Relaxed structures from a DFT study of Ti at the Σ5 (001) twist grain boundary in fcc Cu

They can include metastable forms and reference structures, such as a clean host or a free molecule. Learned potentials proposed many of the starting structures, and made any amorphous part.

A periodic cell (Cu149Ti, net moment 0.4 μB), relaxed in r2SCAN with the first 20 atoms held:
150
Lattice="5.6536 5.6536 0 -5.6536 5.6536 0 -2.8221 -0.5261 27.4167" pbc="T T T"
Cu 0.778 2.521 0.184
Cu -0.217 4.824 0.183
Cu -3.695 6.005 0.18
Cu 1.959 6.004 0.18
Cu -1.391 6.999 0.187
Cu 4.263 6.999 0.187
Cu 0.778 8.175 0.184
Cu -0.217 10.479 0.183
Cu -1.39 2.632 25.441
Cu -3.695 3.625 25.447
Cu -5.87 4.803 25.442
Cu -0.216 4.804 25.442
Cu -4.876 7.107 25.445
Cu 0.778 7.106 25.445
Cu -1.39 8.286 25.441
Cu -3.695 9.279 25.447
Cu -2.543 0.307 25.665
Cu -2.543 5.96 25.665
Cu -5.37 3.142 27.379
Cu 0.284 3.142 27.379
Cu -0.874 3.118 1.918
Cu -4.216 4.23 1.915
Cu 1.437 4.229 1.917
Cu -1.99 5.346 1.917
Cu 3.663 5.346 1.916
Cu -3.102 7.655 1.92
Cu 2.552 7.655 1.918
Cu -0.875 8.771 1.919
Cu 0.284 0.848 1.981
Cu 0.283 6.501 1.98
Cu -1.422 1.414 3.718
Cu 0.847 2.552 3.721
Cu -2.546 3.675 3.728
Cu 3.107 3.675 3.73
Cu -0.285 4.797 3.713
Cu -3.668 5.935 3.721
Cu 1.985 5.934 3.719
Cu -1.423 7.068 3.72
Cu 0.847 8.206 3.717
Cu -0.285 10.451 3.712
Cu 0.28 0.847 5.5
Cu -0.848 3.113 5.506
Cu -4.246 4.244 5.507
Cu 1.41 4.243 5.511
Cu -1.978 5.372 5.511
Cu 3.678 5.369 5.506
Cu 0.278 6.499 5.496
Cu -3.113 7.633 5.513
Cu 2.54 7.633 5.507
Cu -0.85 8.764 5.509
Cu -1.415 1.417 7.285
Cu 0.842 2.544 7.296
Cu -2.55 3.677 7.287
Cu -0.284 4.808 7.301
Cu -3.679 5.938 7.296
Cu 1.979 5.939 7.285
Cu -1.413 7.068 7.296
Cu 0.844 8.195 7.285
Cu -2.547 9.332 7.297
Cu -0.285 10.462 7.301
Cu -0.864 3.103 9.077
Cu -4.236 4.231 9.076
Cu 1.412 4.247 9.081
Cu -1.985 5.37 9.08
Cu 3.663 5.386 9.077
Cu -5.38 6.507 9.081
Cu 0.292 6.513 9.077
Cu -3.113 7.636 9.076
Cu 2.54 7.634 9.073
Cu -0.846 8.763 9.081
Cu -5.941 4.809 10.831
Cu -0.288 4.809 10.828
Cu -1.454 1.413 10.898
Cu 0.853 2.539 10.869
Cu -2.545 3.643 10.895
Cu -3.67 5.95 10.869
Cu 1.972 5.974 10.896
Cu -1.425 7.081 10.87
Cu 0.881 8.204 10.896
Cu -2.556 9.323 10.87
Cu -0.749 3.086 12.648
Cu -4.217 4.351 12.647
Cu 1.345 4.359 12.643
Cu -1.922 5.258 12.647
Cu -5.492 6.448 12.648
Cu -0.732 8.828 12.648
Cu 3.64 5.267 12.654
Cu 0.175 6.533 12.651
Cu -3.112 1.987 12.865
Ti -3.108 7.637 12.865
Cu -5.938 4.821 14.6
Cu -0.282 4.821 14.598
Cu -1.44 2.497 14.815
Cu -3.609 3.668 14.812
Cu 2.026 3.7 14.828
Cu -2.589 5.948 14.829
Cu 3.046 5.983 14.814
Cu -4.81 7.13 14.829
Cu 0.873 7.151 14.811
Cu -1.411 8.172 14.832
Cu -0.852 0.842 16.566
Cu -3.111 1.998 16.615
Cu 0.269 3.155 16.553
Cu -1.953 4.252 16.565
Cu -4.266 5.374 16.553
Cu 1.387 5.395 16.564
Cu -0.834 6.494 16.553
Cu -3.11 7.651 16.59
Cu 0.289 8.807 16.564
Cu -1.952 9.929 16.555
Cu 1.979 3.698 18.343
Cu -2.545 5.949 18.342
Cu -4.812 7.087 18.343
Cu -1.407 8.217 18.342
Cu -1.402 2.558 18.358
Cu -3.67 3.702 18.358
Cu -5.934 4.824 18.36
Cu -0.282 4.824 18.361
Cu 3.103 5.946 18.357
Cu 0.837 7.093 18.358
Cu -0.848 0.865 20.138
Cu -3.111 1.998 20.126
Cu -5.371 3.132 20.147
Cu 0.286 3.128 20.143
Cu -1.974 4.259 20.137
Cu -4.24 5.392 20.133
Cu 1.411 5.388 20.137
Cu -0.851 6.522 20.134
Cu -3.111 7.652 20.121
Cu -1.977 9.91 20.132
Cu -2.545 0.302 21.908
Cu -1.422 2.562 21.919
Cu -3.666 3.695 21.919
Cu -5.936 4.833 21.924
Cu -0.283 4.832 21.923
Cu -2.546 5.957 21.908
Cu -4.803 7.08 21.917
Cu 0.849 7.08 21.917
Cu -1.422 8.216 21.917
Cu -3.665 9.347 21.916
Cu -3.101 1.973 23.714
Cu -5.369 3.128 23.652
Cu 0.285 3.129 23.651
Cu -1.989 4.285 23.715
Cu -4.214 5.4 23.716
Cu 1.439 5.4 23.716
Cu -6.526 6.513 23.713
Cu -0.873 6.512 23.711
Cu -3.1 7.627 23.714
Cu -1.989 9.938 23.713

A periodic cell (Cu149Ti, net moment 0.5 μB), relaxed in r2SCAN with the first 20 atoms held:
150
Lattice="5.6536 5.6536 0 -5.6536 5.6536 0 -2.8221 -0.5261 27.4167" pbc="T T T"
Cu 0.778 2.521 0.184
Cu -0.217 4.824 0.183
Cu -3.695 6.005 0.18
Cu 1.959 6.004 0.18
Cu -1.391 6.999 0.187
Cu 4.263 6.999 0.187
Cu 0.778 8.175 0.184
Cu -0.217 10.479 0.183
Cu -1.39 2.632 25.441
Cu -3.695 3.625 25.447
Cu -5.87 4.803 25.442
Cu -0.216 4.804 25.442
Cu -4.876 7.107 25.445
Cu 0.778 7.106 25.445
Cu -1.39 8.286 25.441
Cu -3.695 9.279 25.447
Cu -2.543 0.307 25.665
Cu -2.543 5.96 25.665
Cu -5.37 3.142 27.379
Cu 0.284 3.142 27.379
Cu -0.875 3.119 1.918
Cu -4.216 4.229 1.915
Cu 1.437 4.229 1.915
Cu -1.99 5.346 1.915
Cu 3.663 5.346 1.917
Cu -3.102 7.656 1.918
Cu 2.551 7.656 1.918
Cu -0.876 8.772 1.919
Cu 0.284 0.847 1.98
Cu 0.283 6.5 1.98
Cu -1.422 1.414 3.716
Cu 0.846 2.553 3.717
Cu -2.546 3.676 3.728
Cu 3.107 3.676 3.727
Cu -0.286 4.798 3.718
Cu -3.669 5.935 3.717
Cu 1.984 5.935 3.719
Cu -1.423 7.067 3.719
Cu 0.845 8.207 3.717
Cu -0.286 10.451 3.716
Cu 0.279 0.849 5.497
Cu -0.85 3.111 5.509
Cu -4.243 4.244 5.508
Cu 1.409 4.244 5.51
Cu -1.979 5.37 5.511
Cu 3.674 5.371 5.507
Cu 0.278 6.502 5.499
Cu -3.114 7.634 5.503
Cu 2.54 7.634 5.502
Cu -0.851 8.763 5.508
Cu -1.42 1.414 7.287
Cu 0.843 2.549 7.292
Cu -2.545 3.677 7.293
Cu -0.285 4.808 7.305
Cu -3.68 5.943 7.286
Cu 1.971 5.94 7.29
Cu -1.417 7.065 7.291
Cu 0.846 8.199 7.286
Cu -2.548 9.328 7.289
Cu -0.286 10.463 7.297
Cu -0.853 3.107 9.088
Cu 1.414 4.245 9.088
Cu -4.237 4.251 9.072
Cu -1.99 5.374 9.087
Cu 3.66 5.368 9.072
Cu -5.382 6.515 9.073
Cu 0.278 6.511 9.087
Cu -3.115 7.635 9.069
Cu 2.539 7.636 9.069
Cu -0.846 8.757 9.072
Cu -5.944 4.81 10.819
Cu -0.289 4.811 10.843
Cu -1.446 1.412 10.87
Cu 0.869 2.533 10.88
Cu -2.566 3.653 10.879
Cu -3.687 5.967 10.87
Cu 1.989 5.967 10.88
Cu -1.445 7.087 10.881
Cu 0.868 8.207 10.867
Cu -2.544 9.307 10.867
Cu -0.81 3.111 12.606
Cu -4.273 4.312 12.622
Cu 1.41 4.289 12.602
Cu -1.991 5.33 12.608
Cu 3.692 5.308 12.626
Cu -5.446 6.481 12.625
Cu 0.233 6.513 12.608
Cu -0.786 8.795 12.622
Cu -3.115 1.987 12.839
Cu -3.114 7.64 12.838
Cu -5.939 4.82 14.573
Ti -0.282 4.818 14.572
Cu -1.477 2.446 14.792
Cu 2.098 3.634 14.788
Cu -3.571 3.721 14.786
Cu 3.006 5.927 14.789
Cu -2.658 6.014 14.793
Cu -4.834 7.189 14.783
Cu 0.907 7.198 14.792
Cu -1.386 8.111 14.789
Cu -0.852 0.83 16.539
Cu -4.277 5.392 16.539
Cu 0.287 8.818 16.539
Cu -1.943 9.907 16.54
Cu -3.111 1.997 16.607
Cu 0.272 3.133 16.563
Cu -1.97 4.267 16.567
Cu 1.404 5.379 16.566
Cu -0.838 6.512 16.567
Cu -3.111 7.651 16.605
Cu -2.532 0.292 18.354
Cu -1.41 2.558 18.352
Cu -3.688 3.701 18.357
Cu 1.981 3.694 18.351
Cu -5.935 4.824 18.359
Cu -0.282 4.822 18.356
Cu -2.549 5.952 18.35
Cu -4.816 7.074 18.356
Cu 0.845 7.091 18.353
Cu -1.404 8.229 18.356
Cu -0.845 0.869 20.142
Cu -3.11 1.997 20.125
Cu 0.282 3.126 20.141
Cu -1.979 4.259 20.131
Cu -4.239 5.384 20.141
Cu 1.415 5.388 20.13
Cu -0.848 6.523 20.13
Cu -3.111 7.651 20.126
Cu -1.978 9.916 20.141
Cu -5.375 3.127 20.151
Cu -2.546 0.306 21.911
Cu -1.422 2.563 21.918
Cu -3.665 3.69 21.922
Cu -5.936 4.832 21.92
Cu -0.283 4.832 21.916
Cu -2.545 5.956 21.907
Cu -4.801 7.079 21.922
Cu 0.85 7.077 21.916
Cu -1.425 8.214 21.922
Cu -3.667 9.346 21.918
Cu -3.1 1.972 23.719
Cu -5.37 3.128 23.652
Cu 0.284 3.129 23.651
Cu -1.988 4.285 23.712
Cu -4.214 5.398 23.716
Cu 1.438 5.399 23.713
Cu -6.526 6.512 23.713
Cu -0.872 6.511 23.711
Cu -3.1 7.625 23.719
Cu -1.989 9.938 23.713

A periodic cell (Cu149Ti), relaxed in r2SCAN with the first 20 atoms held:
150
Lattice="5.6536 5.6536 0 -5.6536 5.6536 0 -2.8221 -0.5261 27.4167" pbc="T T T"
Cu 0.778 2.521 0.184
Cu -0.217 4.824 0.183
Cu -3.695 6.005 0.18
Cu 1.959 6.004 0.18
Cu -1.391 6.999 0.187
Cu 4.263 6.999 0.187
Cu 0.778 8.175 0.184
Cu -0.217 10.479 0.183
Cu -1.39 2.632 25.441
Cu -3.695 3.625 25.447
Cu -5.87 4.803 25.442
Cu -0.216 4.804 25.442
Cu -4.876 7.107 25.445
Cu 0.778 7.106 25.445
Cu -1.39 8.286 25.441
Cu -3.695 9.279 25.447
Cu -2.543 0.307 25.665
Cu -2.543 5.96 25.665
Cu -5.37 3.142 27.379
Cu 0.284 3.142 27.379
Cu -0.879 3.113 1.917
Cu -4.22 4.223 1.916
Cu 1.434 4.224 1.916
Cu -1.994 5.34 1.917
Cu 3.66 5.34 1.915
Cu -3.106 7.65 1.918
Cu 2.548 7.65 1.918
Cu -0.878 8.766 1.916
Cu 0.279 0.841 1.979
Cu 0.279 6.494 1.98
Cu -1.43 1.403 3.716
Cu 0.838 2.542 3.717
Cu -2.553 3.663 3.728
Cu 3.102 3.664 3.725
Cu -0.293 4.786 3.716
Cu -3.676 5.923 3.717
Cu 1.978 5.924 3.717
Cu -1.43 7.057 3.717
Cu 0.839 8.195 3.718
Cu -0.293 10.44 3.715
Cu 0.267 0.831 5.496
Cu -0.86 3.094 5.509
Cu -4.255 4.227 5.507
Cu 1.399 4.227 5.504
Cu -1.989 5.353 5.506
Cu 3.663 5.354 5.507
Cu 0.268 6.486 5.495
Cu -3.125 7.617 5.502
Cu 2.529 7.617 5.506
Cu -0.86 8.748 5.508
Cu -1.431 1.39 7.288
Cu 0.83 2.524 7.287
Cu -2.56 3.654 7.292
Cu -0.298 4.787 7.298
Cu -3.695 5.918 7.285
Cu 1.956 5.917 7.287
Cu -1.431 7.046 7.285
Cu 0.83 8.178 7.29
Cu -2.562 9.309 7.288
Cu -0.3 10.44 7.3
Cu -0.868 3.076 9.08
Cu -4.256 4.217 9.078
Cu 1.397 4.215 9.079
Cu -2.008 5.348 9.074
Cu 3.642 5.348 9.076
Cu -5.391 6.485 9.076
Cu 0.259 6.488 9.079
Cu -3.13 7.607 9.065
Cu 2.524 7.605 9.069
Cu -0.872 8.73 9.08
Cu -5.97 4.783 10.815
Cu -0.312 4.783 10.815
Cu -1.461 1.388 10.881
Cu 0.851 2.502 10.877
Cu -2.578 3.618 10.869
Cu -3.689 5.932 10.876
Cu 1.956 5.931 10.88
Cu -1.467 7.045 10.882
Cu 0.848 8.159 10.875
Cu -2.582 9.278 10.873
Cu -0.8 3.1 12.603
Cu -4.3 4.271 12.596
Cu 1.352 4.269 12.609
Cu -1.997 5.25 12.617
Cu 3.648 5.263 12.627
Cu -5.461 6.449 12.62
Cu 0.178 6.455 12.626
Cu -0.808 8.758 12.599
Cu -3.124 1.95 12.815
Cu -3.113 7.623 12.832
Cu -5.945 4.821 14.534
Cu -0.258 4.812 14.561
Cu -3.565 3.676 14.736
Cu -4.774 7.226 14.734
Cu -1.42 2.52 14.785
Cu 2.103 3.726 14.768
Cu -2.541 6.027 14.757
Cu 3.064 6.024 14.786
Cu 0.873 7.16 14.766
Cu -1.41 8.182 14.788
Cu -0.861 0.914 16.537
Cu 0.327 3.163 16.527
Cu -1.913 4.263 16.523
Ti -4.258 5.411 16.5
Cu 1.41 5.402 16.522
Cu -0.831 6.486 16.529
Cu 0.264 8.783 16.529
Cu -1.912 9.982 16.529
Cu -3.133 2.04 16.587
Cu -3.064 7.708 16.584
Cu -2.54 0.325 18.339
Cu -1.397 2.59 18.345
Cu 2.002 3.73 18.339
Cu -0.26 4.833 18.348
Cu 0.844 7.092 18.343
Cu -1.392 8.237 18.347
Cu -3.664 3.697 18.358
Cu -5.945 4.84 18.37
Cu -2.511 5.974 18.352
Cu -4.805 7.134 18.36
Cu -0.843 0.89 20.134
Cu -3.102 1.999 20.137
Cu -5.364 3.139 20.145
Cu -1.966 4.271 20.132
Cu -4.23 5.406 20.121
Cu 1.423 5.404 20.133
Cu -0.829 6.537 20.146
Cu -3.097 7.671 20.125
Cu -1.981 9.926 20.146
Cu 0.292 3.158 20.157
Cu -2.537 0.307 21.915
Cu -1.417 2.574 21.919
Cu -3.662 3.705 21.915
Cu -5.929 4.845 21.915
Cu -0.278 4.849 21.927
Cu -2.54 5.964 21.905
Cu -4.796 7.089 21.914
Cu 0.862 7.09 21.926
Cu -1.416 8.226 21.92
Cu -3.666 9.356 21.927
Cu -5.367 3.136 23.65
Cu -3.094 1.979 23.718
Cu 0.284 3.133 23.655
Cu -1.987 4.29 23.713
Cu -4.212 5.405 23.715
Cu 1.443 5.405 23.715
Cu -6.521 6.517 23.71
Cu -0.871 6.519 23.716
Cu -3.098 7.631 23.712
Cu -1.985 9.942 23.718

A periodic cell (Cu149Ti), relaxed in r2SCAN with the first 20 atoms held:
150
Lattice="5.6536 5.6536 0 -5.6536 5.6536 0 -2.8221 -0.5261 27.4167" pbc="T T T"
Cu 0.778 2.521 0.184
Cu -0.217 4.824 0.183
Cu -3.695 6.005 0.18
Cu 1.959 6.004 0.18
Cu -1.391 6.999 0.187
Cu 4.263 6.999 0.187
Cu 0.778 8.175 0.184
Cu -0.217 10.479 0.183
Cu -1.39 2.632 25.441
Cu -3.695 3.625 25.447
Cu -5.87 4.803 25.442
Cu -0.216 4.804 25.442
Cu -4.876 7.107 25.445
Cu 0.778 7.106 25.445
Cu -1.39 8.286 25.441
Cu -3.695 9.279 25.447
Cu -2.543 0.307 25.665
Cu -2.543 5.96 25.665
Cu -5.37 3.142 27.379
Cu 0.284 3.142 27.379
Cu -0.881 3.122 1.917
Cu -4.222 4.233 1.917
Cu 1.432 4.234 1.916
Cu -1.995 5.348 1.916
Cu 3.659 5.349 1.915
Cu -3.107 7.66 1.917
Cu 2.546 7.66 1.917
Cu -0.88 8.774 1.917
Cu 0.278 0.85 1.98
Cu 0.278 6.503 1.98
Cu -1.434 1.42 3.717
Cu 0.835 2.56 3.715
Cu -2.557 3.682 3.727
Cu 3.097 3.683 3.725
Cu -0.296 4.804 3.716
Cu -3.679 5.942 3.718
Cu 1.976 5.943 3.717
Cu -1.433 7.072 3.717
Cu 0.836 8.213 3.717
Cu -0.296 10.458 3.716
Cu 0.263 0.858 5.495
Cu -0.866 3.12 5.508
Cu -4.258 4.254 5.506
Cu 1.394 4.254 5.505
Cu -1.994 5.379 5.509
Cu 3.659 5.38 5.509
Cu 0.264 6.512 5.495
Cu -3.128 7.645 5.503
Cu 2.524 7.644 5.507
Cu -0.866 8.774 5.505
Cu -1.437 1.425 7.29
Cu 0.823 2.559 7.285
Cu -2.567 3.688 7.294
Cu -0.305 4.822 7.299
Cu -3.7 5.953 7.284
Cu 1.952 5.952 7.287
Cu -1.436 7.08 7.286
Cu 0.822 8.215 7.288
Cu -2.567 9.344 7.29
Cu -0.305 10.475 7.298
Cu -0.877 3.12 9.078
Cu -4.26 4.261 9.077
Cu 1.39 4.257 9.076
Cu -2.016 5.392 9.079
Cu 3.636 5.389 9.081
Cu -5.399 6.529 9.076
Cu 0.254 6.531 9.077
Cu -3.139 7.65 9.065
Cu 2.511 7.649 9.069
Cu -0.879 8.775 9.079
Cu -5.967 4.83 10.813
Cu -0.313 4.835 10.815
Cu -1.477 1.444 10.873
Cu 0.839 2.556 10.876
Cu -2.59 3.672 10.875
Cu -3.702 5.985 10.881
Cu 1.947 5.98 10.88
Cu -1.47 7.101 10.876
Cu 0.836 8.217 10.878
Cu -2.592 9.323 10.877
Cu -0.822 3.165 12.599
Cu -4.297 4.341 12.622
Cu 1.351 4.329 12.616
Cu -1.993 5.327 12.604
Cu 3.655 5.319 12.605
Cu -5.496 6.513 12.613
Cu 0.172 6.524 12.624
Cu -0.825 8.82 12.611
Cu -3.148 1.993 12.817
Cu -3.13 7.638 12.833
Cu -0.279 4.832 14.537
Cu -5.95 4.794 14.56
Cu -1.435 2.454 14.74
Cu 2.114 3.659 14.735
Cu -3.601 3.669 14.769
Cu -2.578 5.951 14.788
Cu 3.065 5.959 14.781
Cu -4.738 7.08 14.756
Cu 0.913 7.133 14.782
Cu -1.387 8.097 14.773
Cu -0.846 0.801 16.521
Ti 0.298 3.146 16.502
Cu -1.983 4.278 16.534
Cu -4.279 5.372 16.527
Cu 1.458 5.401 16.535
Cu -0.78 6.454 16.529
Cu 0.294 8.785 16.523
Cu -1.947 9.87 16.53
Cu -3.07 2.019 16.587
Cu -3.055 7.605 16.584
Cu -2.521 0.286 18.344
Cu -3.673 3.696 18.343
Cu -5.929 4.803 18.348
Cu -2.528 5.935 18.346
Cu 0.869 7.082 18.34
Cu -1.378 8.193 18.338
Cu -1.41 2.553 18.363
Cu 2.022 3.692 18.36
Cu -0.268 4.836 18.372
Cu -4.793 7.052 18.351
Cu -0.838 0.856 20.133
Cu -3.111 1.988 20.139
Cu -5.357 3.119 20.143
Cu 0.299 3.118 20.131
Cu -1.969 4.253 20.137
Cu -4.227 5.368 20.145
Cu 1.433 5.385 20.134
Cu -0.837 6.527 20.148
Cu -3.094 7.638 20.124
Cu -1.95 9.904 20.146
Cu -2.535 0.297 21.909
Cu -1.411 2.558 21.915
Cu -3.655 3.681 21.926
Cu -5.92 4.829 21.927
Cu -0.271 4.825 21.915
Cu -2.537 5.951 21.91
Cu -4.797 7.075 21.916
Cu 0.852 7.071 21.927
Cu -1.415 8.216 21.927
Cu -3.658 9.339 21.914
Cu -3.095 1.967 23.719
Cu -5.364 3.126 23.651
Cu 0.289 3.126 23.651
Cu -1.983 4.28 23.711
Cu -4.206 5.397 23.72
Cu 1.443 5.395 23.713
Cu -6.521 6.511 23.711
Cu -0.871 6.507 23.716
Cu -3.097 7.625 23.714
Cu -1.985 9.939 23.717

A periodic cell (Cu149Ti), relaxed in r2SCAN with the first 20 atoms held:
150
Lattice="5.6536 5.6536 0 -5.6536 5.6536 0 -2.8221 -0.5261 27.4167" pbc="T T T"
Cu 0.778 2.521 0.184
Cu -0.217 4.824 0.183
Cu -3.695 6.005 0.18
Cu 1.959 6.004 0.18
Cu -1.391 6.999 0.187
Cu 4.263 6.999 0.187
Cu 0.778 8.175 0.184
Cu -0.217 10.479 0.183
Cu -1.39 2.632 25.441
Cu -3.695 3.625 25.447
Cu -5.87 4.803 25.442
Cu -0.216 4.804 25.442
Cu -4.876 7.107 25.445
Cu 0.778 7.106 25.445
Cu -1.39 8.286 25.441
Cu -3.695 9.279 25.447
Cu -2.543 0.307 25.665
Cu -2.543 5.96 25.665
Cu -5.37 3.142 27.379
Cu 0.284 3.142 27.379
Cu -0.869 3.115 1.918
Cu -4.211 4.226 1.914
Cu 1.442 4.225 1.915
Cu -1.984 5.341 1.915
Cu 3.669 5.341 1.916
Cu -3.096 7.652 1.919
Cu 2.557 7.652 1.917
Cu -0.869 8.769 1.92
Cu 0.289 0.843 1.98
Cu 0.289 6.497 1.98
Cu -1.411 1.406 3.715
Cu 0.859 2.545 3.718
Cu -2.536 3.668 3.726
Cu 3.117 3.668 3.729
Cu -0.274 4.79 3.715
Cu -3.658 5.927 3.716
Cu 1.995 5.927 3.716
Cu -1.412 7.06 3.717
Cu 0.857 8.199 3.716
Cu -0.274 10.444 3.716
Cu 0.296 0.837 5.497
Cu -0.833 3.099 5.505
Cu -4.228 4.233 5.508
Cu 1.425 4.233 5.51
Cu -1.963 5.359 5.505
Cu 3.691 5.359 5.506
Cu 0.296 6.49 5.495
Cu -3.097 7.622 5.506
Cu 2.556 7.622 5.503
Cu -0.833 8.753 5.506
Cu -1.394 1.399 7.285
Cu 0.866 2.532 7.29
Cu -2.525 3.662 7.286
Cu -0.265 4.794 7.299
Cu -3.659 5.926 7.29
Cu 1.995 5.925 7.288
Cu -1.394 7.05 7.287
Cu 0.865 8.185 7.287
Cu -2.524 9.316 7.289
Cu -0.263 10.447 7.3
Cu -0.827 3.086 9.075
Cu -4.21 4.224 9.08
Cu 1.444 4.226 9.08
Cu -1.967 5.355 9.078
Cu 3.69 5.359 9.075
Cu -5.348 6.494 9.08
Cu 0.306 6.492 9.08
Cu -3.084 7.619 9.069
Cu 2.567 7.619 9.065
Cu -0.826 8.737 9.076
Cu -5.916 4.783 10.815
Cu -0.263 4.785 10.816
Cu -1.411 1.408 10.877
Cu 0.903 2.519 10.87
Cu -2.523 3.632 10.881
Cu -3.637 5.945 10.878
Cu 2.018 5.948 10.877
Cu -1.41 7.052 10.88
Cu 0.897 8.169 10.873
Cu -2.521 9.29 10.877
Cu -0.728 3.102 12.617
Cu -4.238 4.287 12.598
Cu 1.422 4.297 12.601
Cu -1.934 5.274 12.629
Cu 3.724 5.289 12.618
Cu -5.404 6.452 12.6
Cu 0.252 6.452 12.613
Cu -0.745 8.749 12.621
Cu -3.097 1.988 12.833
Cu -3.077 7.632 12.816
Cu -5.945 4.811 14.534
Cu -0.274 4.847 14.561
Cu 2.971 5.987 14.736
Cu -4.794 7.198 14.732
Cu -1.49 2.57 14.763
Cu -3.643 3.701 14.787
Cu 2.021 3.69 14.781
Cu -2.621 5.984 14.77
Cu 0.815 7.207 14.768
Cu -1.485 8.169 14.786
Ti -0.867 0.849 16.499
Cu 0.278 3.195 16.523
Cu -1.945 4.278 16.529
Cu -4.24 5.372 16.531
Cu 1.378 5.434 16.527
Cu -0.861 6.519 16.523
Cu 0.212 8.849 16.528
Cu -2.027 9.902 16.535
Cu -3.17 2.044 16.584
Cu -3.155 7.631 16.587
Cu -3.695 3.714 18.347
Cu 1.951 3.711 18.345
Cu -0.292 4.846 18.348
Cu -2.55 5.953 18.341
Cu 0.809 7.112 18.339
Cu -1.439 8.223 18.339
Cu -1.43 2.599 18.353
Cu -5.951 4.813 18.367
Cu 3.064 5.959 18.358
Cu -4.812 7.101 18.362
Cu -0.867 0.878 20.121
Cu -3.13 2.012 20.125
Cu 0.271 3.142 20.144
Cu -1.992 4.28 20.145
Cu -4.252 5.396 20.135
Cu 1.385 5.399 20.147
Cu -0.864 6.534 20.134
Cu -3.114 7.663 20.138
Cu -1.998 9.918 20.131
Cu -5.385 3.125 20.156
Cu -2.555 0.311 21.905
Cu -1.43 2.568 21.915
Cu -3.676 3.7 21.92
Cu -5.949 4.84 21.915
Cu -0.3 4.838 21.927
Cu -2.557 5.969 21.916
Cu -4.816 7.084 21.914
Cu 0.84 7.08 21.926
Cu -1.427 8.225 21.927
Cu -3.676 9.354 21.919
Cu 0.279 3.131 23.649
Cu -3.105 1.977 23.713
Cu -5.372 3.134 23.655
Cu -1.997 4.287 23.718
Cu -4.222 5.403 23.713
Cu 1.435 5.4 23.718
Cu -6.532 6.515 23.712
Cu -0.878 6.515 23.713
Cu -3.107 7.633 23.717
Cu -1.994 9.944 23.713
